Relaxed structures from a DFT study of CH3I adsorbed on Ni-terminated δ-Ni2Si(100) (axes b < a < c)

They can include metastable forms and reference structures, such as a clean host or a free molecule. Learned potentials proposed many of the starting structures, and made any amorphous part.

A slab (CH3INi48Si24), relaxed in rev-vdW-DF2 with the first 32 atoms held:
77
Lattice="10.2355 0 0 -0.551 10.2207 0 0 0 25" pbc="T T F"
Ni 0.311 1.679 6
Ni 7.85 4.234 6
Ni 5.154 6.789 6
Ni 2.457 9.344 6
Ni 4.737 0.949 6.646
Ni 2.041 3.504 6.646
Ni 9.58 6.059 6.646
Ni 6.883 8.614 6.646
Si 9.008 0.055 6.872
Si 6.311 2.61 6.872
Si 3.615 5.165 6.872
Si 0.918 7.72 6.872
Si 2.542 1.332 7.232
Si -0.155 3.887 7.232
Si 7.384 6.443 7.232
Si 4.687 8.998 7.232
Ni 8.507 2.226 7.459
Ni 5.81 4.782 7.459
Ni 3.114 7.337 7.459
Ni 0.417 9.892 7.459
Ni 6.777 0.401 8.104
Ni 4.081 2.956 8.104
Ni 1.384 5.511 8.104
Ni 8.923 8.067 8.104
Ni 0.762 2.154 8.508
Ni 8.3 4.709 8.508
Ni 5.604 7.264 8.508
Ni 2.907 9.819 8.508
Ni 9.268 0.329 9.154
Ni 6.571 2.884 9.154
Ni 3.874 5.439 9.154
Ni 1.178 7.994 9.154
Si 2.292 3.769 9.24
Si 5.006 1.216 9.36
Si 9.832 6.342 9.36
Si 7.144 8.89 9.353
Si 8.727 2.462 9.797
Si 6.044 5.018 9.781
Si 3.337 7.582 9.781
Si 0.64 10.124 9.797
Ni 2.779 1.572 9.896
Ni 0.072 4.137 9.896
Ni 7.619 6.692 9.938
Ni 4.924 9.246 9.938
Ni 7.191 0.844 10.544
Ni 9.343 8.503 10.544
Ni 4.528 3.359 10.56
Ni 1.762 5.98 10.56
Ni 7.892 4.285 11.037
Ni 5.202 6.84 11.04
Ni 2.506 9.388 11.036
Ni 0.324 1.692 11.082
Ni 2.009 3.47 11.423
Ni 4.699 0.951 11.61
Ni 9.584 6.021 11.61
Ni 6.874 8.604 11.584
Si 3.6 5.15 11.896
Si 2.505 1.302 12.203
Ni 8.438 2.209 12.235
Si -0.182 3.849 12.203
Ni 5.801 4.755 12.232
Ni 3.088 7.326 12.232
Ni 0.403 9.822 12.235
Si 7.379 6.432 12.265
Si 4.677 8.992 12.265
Si 8.402 10.217 12.299
Si 6.19 2.534 12.358
Si 0.849 7.595 12.358
Ni 6.743 0.362 12.915
Ni 3.921 3.008 12.945
Ni 1.444 5.355 12.945
Ni 8.885 8.03 12.915
H 0.783 2.175 14.753
I 2.637 4.131 14.877
C 1.226 2.638 15.643
H 1.813 1.93 16.234
H 0.49 3.183 16.24

A slab (CH3INi48Si24), relaxed in rev-vdW-DF2 with the first 32 atoms held:
77
Lattice="10.2355 0 0 -0.551 10.2207 0 0 0 25" pbc="T T F"
Ni 0.311 1.679 6
Ni 7.85 4.234 6
Ni 5.154 6.789 6
Ni 2.457 9.344 6
Ni 4.737 0.949 6.646
Ni 2.041 3.504 6.646
Ni 9.58 6.059 6.646
Ni 6.883 8.614 6.646
Si 9.008 0.055 6.872
Si 6.311 2.61 6.872
Si 3.615 5.165 6.872
Si 0.918 7.72 6.872
Si 2.542 1.332 7.232
Si -0.155 3.887 7.232
Si 7.384 6.443 7.232
Si 4.687 8.998 7.232
Ni 8.507 2.226 7.459
Ni 5.81 4.782 7.459
Ni 3.114 7.337 7.459
Ni 0.417 9.892 7.459
Ni 6.777 0.401 8.104
Ni 4.081 2.956 8.104
Ni 1.384 5.511 8.104
Ni 8.923 8.067 8.104
Ni 0.762 2.154 8.508
Ni 8.3 4.709 8.508
Ni 5.604 7.264 8.508
Ni 2.907 9.819 8.508
Ni 9.268 0.329 9.154
Ni 6.571 2.884 9.154
Ni 3.874 5.439 9.154
Ni 1.178 7.994 9.154
Si 5.002 1.219 9.327
Si 2.297 3.783 9.326
Si 9.837 6.335 9.346
Si 7.144 8.886 9.346
Si 8.733 2.465 9.787
Si 6.029 5.013 9.794
Si 3.339 7.574 9.788
Si 0.641 10.129 9.792
Ni 2.777 1.58 9.9
Ni 0.076 4.136 9.921
Ni 7.615 6.686 9.927
Ni 4.922 9.241 9.926
Ni 7.202 0.835 10.531
Ni 1.794 5.957 10.536
Ni 9.341 8.509 10.539
Ni 4.484 3.383 10.588
Ni 0.346 1.719 11.049
Ni 7.889 4.272 11.042
Ni 5.19 6.828 11.043
Ni 2.491 9.378 11.048
Ni 4.711 0.922 11.55
Ni 2.02 3.481 11.55
Ni 9.556 6.037 11.576
Ni 6.863 8.588 11.576
Si 2.525 1.318 12.207
Ni 8.475 2.193 12.22
Si 6.237 2.536 12.227
Si -0.172 3.866 12.248
Ni 5.789 4.758 12.219
Ni 3.083 7.3 12.219
Ni 0.389 9.864 12.226
Si 3.547 5.085 12.254
Si 7.368 6.425 12.259
Si 0.847 7.649 12.293
Si 4.667 8.976 12.255
Si 8.387 10.198 12.293
Ni 6.731 0.361 12.883
Ni 1.346 5.466 12.889
Ni 8.884 8.025 12.907
Ni 4.044 2.907 12.979
H 4.339 0.105 15.174
H 2.574 0.464 15.355
I 3.995 2.748 15.479
C 3.578 0.638 15.754
H 3.645 0.432 16.826

A slab (CH3INi48Si24), relaxed in rev-vdW-DF2 with the first 32 atoms held:
77
Lattice="10.2355 0 0 -0.551 10.2207 0 0 0 25" pbc="T T F"
Ni 0.311 1.679 6
Ni 7.85 4.234 6
Ni 5.154 6.789 6
Ni 2.457 9.344 6
Ni 4.737 0.949 6.646
Ni 2.041 3.504 6.646
Ni 9.58 6.059 6.646
Ni 6.883 8.614 6.646
Si 9.008 0.055 6.872
Si 6.311 2.61 6.872
Si 3.615 5.165 6.872
Si 0.918 7.72 6.872
Si 2.542 1.332 7.232
Si -0.155 3.887 7.232
Si 7.384 6.443 7.232
Si 4.687 8.998 7.232
Ni 8.507 2.226 7.459
Ni 5.81 4.782 7.459
Ni 3.114 7.337 7.459
Ni 0.417 9.892 7.459
Ni 6.777 0.401 8.104
Ni 4.081 2.956 8.104
Ni 1.384 5.511 8.104
Ni 8.923 8.067 8.104
Ni 0.762 2.154 8.508
Ni 8.3 4.709 8.508
Ni 5.604 7.264 8.508
Ni 2.907 9.819 8.508
Ni 9.268 0.329 9.154
Ni 6.571 2.884 9.154
Ni 3.874 5.439 9.154
Ni 1.178 7.994 9.154
Si 4.989 1.214 9.248
Si 2.293 3.785 9.366
Si 9.841 6.335 9.354
Si 7.15 8.882 9.367
Si 8.743 2.463 9.78
Si 6.033 5.03 9.78
Si 3.337 7.567 9.796
Si 0.635 10.128 9.796
Ni 2.768 1.58 9.902
Ni 0.082 4.138 9.939
Ni 7.621 6.692 9.939
Ni 4.922 9.237 9.903
Ni 1.803 5.947 10.544
Ni 9.335 8.509 10.544
Ni 7.226 0.8 10.557
Ni 4.455 3.426 10.556
Ni 0.361 1.735 11.036
Ni 7.902 4.289 11.034
Ni 5.207 6.842 11.036
Ni 2.464 9.352 11.075
Ni 4.701 0.91 11.435
Ni 2.05 3.462 11.619
Ni 9.57 6.05 11.585
Ni 6.841 8.622 11.62
Si 6.295 2.594 11.878
Si 2.527 1.289 12.22
Ni 8.501 2.202 12.22
Ni 5.786 4.775 12.22
Ni 3.104 7.266 12.229
Si 4.645 8.982 12.221
Ni 0.347 9.879 12.229
Si -0.156 3.877 12.267
Si 7.374 6.441 12.267
Si 0.868 7.667 12.287
Si 3.548 5.038 12.375
Si 8.334 10.203 12.375
Ni 6.627 0.473 12.947
Ni 4.158 2.811 12.945
Ni 1.347 5.479 12.915
Ni 8.892 8.028 12.915
I 5.317 1.567 14.897
H 7.146 3.521 14.892
C 6.685 3.041 15.762
H 6.072 3.732 16.349
H 7.404 2.485 16.37

A slab (CH3INi48Si24), relaxed in rev-vdW-DF2 with the first 32 atoms held:
77
Lattice="10.2355 0 0 -0.551 10.2207 0 0 0 25" pbc="T T F"
Ni 0.311 1.679 6
Ni 7.85 4.234 6
Ni 5.154 6.789 6
Ni 2.457 9.344 6
Ni 4.737 0.949 6.646
Ni 2.041 3.504 6.646
Ni 9.58 6.059 6.646
Ni 6.883 8.614 6.646
Si 9.008 0.055 6.872
Si 6.311 2.61 6.872
Si 3.615 5.165 6.872
Si 0.918 7.72 6.872
Si 2.542 1.332 7.232
Si -0.155 3.887 7.232
Si 7.384 6.443 7.232
Si 4.687 8.998 7.232
Ni 8.507 2.226 7.459
Ni 5.81 4.782 7.459
Ni 3.114 7.337 7.459
Ni 0.417 9.892 7.459
Ni 6.777 0.401 8.104
Ni 4.081 2.956 8.104
Ni 1.384 5.511 8.104
Ni 8.923 8.067 8.104
Ni 0.762 2.154 8.508
Ni 8.3 4.709 8.508
Ni 5.604 7.264 8.508
Ni 2.907 9.819 8.508
Ni 9.268 0.329 9.154
Ni 6.571 2.884 9.154
Ni 3.874 5.439 9.154
Ni 1.178 7.994 9.154
Si 4.995 1.225 9.346
Si 2.302 3.776 9.346
Si 9.844 6.329 9.327
Si 7.14 8.893 9.326
Si 8.732 2.463 9.788
Si 6.034 5.019 9.792
Si 3.34 7.575 9.787
Si 0.636 10.123 9.794
Ni 2.773 1.576 9.927
Ni 0.08 4.13 9.926
Ni 7.619 6.69 9.9
Ni 4.918 9.246 9.921
Ni 7.187 0.847 10.535
Ni 4.499 3.398 10.539
Ni 1.809 5.946 10.532
Ni 9.326 8.493 10.588
Ni 0.347 1.718 11.043
Ni 7.885 4.268 11.048
Ni 5.188 6.83 11.049
Ni 2.495 9.382 11.042
Ni 6.862 8.591 11.55
Ni 4.713 0.927 11.576
Ni 2.02 3.478 11.576
Ni 9.553 6.032 11.55
Ni 8.476 2.19 12.219
Ni 5.782 4.753 12.225
Si 7.367 6.428 12.207
Ni 3.082 7.304 12.22
Si 0.844 7.646 12.226
Si 4.67 8.976 12.248
Ni 0.395 9.868 12.219
Si 2.525 1.315 12.259
Si 6.24 2.538 12.293
Si -0.176 3.865 12.255
Si 3.545 5.088 12.293
Si 8.389 10.195 12.253
Ni 6.739 0.355 12.889
Ni 4.041 2.914 12.907
Ni 1.338 5.471 12.883
Ni 8.886 8.017 12.979
H 9.165 5.222 15.185
H 7.403 5.591 15.377
I 8.837 7.869 15.48
C 8.411 5.761 15.767
H 8.485 5.56 16.839

A slab (CH3INi48Si24), relaxed in rev-vdW-DF2 with the first 32 atoms held:
77
Lattice="10.2355 0 0 -0.551 10.2207 0 0 0 25" pbc="T T F"
Ni 0.311 1.679 6
Ni 7.85 4.234 6
Ni 5.154 6.789 6
Ni 2.457 9.344 6
Ni 4.737 0.949 6.646
Ni 2.041 3.504 6.646
Ni 9.58 6.059 6.646
Ni 6.883 8.614 6.646
Si 9.008 0.055 6.872
Si 6.311 2.61 6.872
Si 3.615 5.165 6.872
Si 0.918 7.72 6.872
Si 2.542 1.332 7.232
Si -0.155 3.887 7.232
Si 7.384 6.443 7.232
Si 4.687 8.998 7.232
Ni 8.507 2.226 7.459
Ni 5.81 4.782 7.459
Ni 3.114 7.337 7.459
Ni 0.417 9.892 7.459
Ni 6.777 0.401 8.104
Ni 4.081 2.956 8.104
Ni 1.384 5.511 8.104
Ni 8.923 8.067 8.104
Ni 0.762 2.154 8.508
Ni 8.3 4.709 8.508
Ni 5.604 7.264 8.508
Ni 2.907 9.819 8.508
Ni 9.268 0.329 9.154
Ni 6.571 2.884 9.154
Ni 3.874 5.439 9.154
Ni 1.178 7.994 9.154
Si 4.999 1.22 9.327
Si 2.297 3.78 9.328
Si 9.837 6.335 9.347
Si 7.144 8.886 9.347
Si 8.735 2.465 9.787
Si 6.032 5.016 9.788
Si 3.339 7.577 9.787
Si 0.641 10.129 9.791
Ni 2.775 1.578 9.911
Ni 0.078 4.136 9.924
Ni 7.616 6.688 9.929
Ni 4.923 9.243 9.924
Ni 7.203 0.837 10.534
Ni 1.796 5.959 10.535
Ni 9.341 8.508 10.539
Ni 4.484 3.382 10.581
Ni 0.347 1.718 11.049
Ni 7.893 4.272 11.039
Ni 5.189 6.835 11.039
Ni 2.494 9.382 11.049
Ni 4.71 0.927 11.552
Ni 2.021 3.475 11.553
Ni 9.557 6.037 11.578
Ni 6.863 8.591 11.578
Si 2.53 1.32 12.236
Ni 8.477 2.196 12.222
Si 6.24 2.54 12.216
Ni 5.791 4.762 12.2
Si 3.549 5.09 12.219
Ni 3.084 7.305 12.221
Ni 0.391 9.864 12.221
Si -0.169 3.865 12.252
Si 7.37 6.427 12.26
Si 0.847 7.648 12.292
Si 4.666 8.982 12.252
Si 8.389 10.201 12.293
Ni 6.733 0.366 12.885
Ni 1.351 5.465 12.886
Ni 8.884 8.026 12.907
Ni 4.051 2.924 12.978
H 6.527 4.055 15.45
H 5.265 5.35 15.397
I 4.081 2.94 15.482
C 5.601 4.435 15.891
H 5.666 4.542 16.977
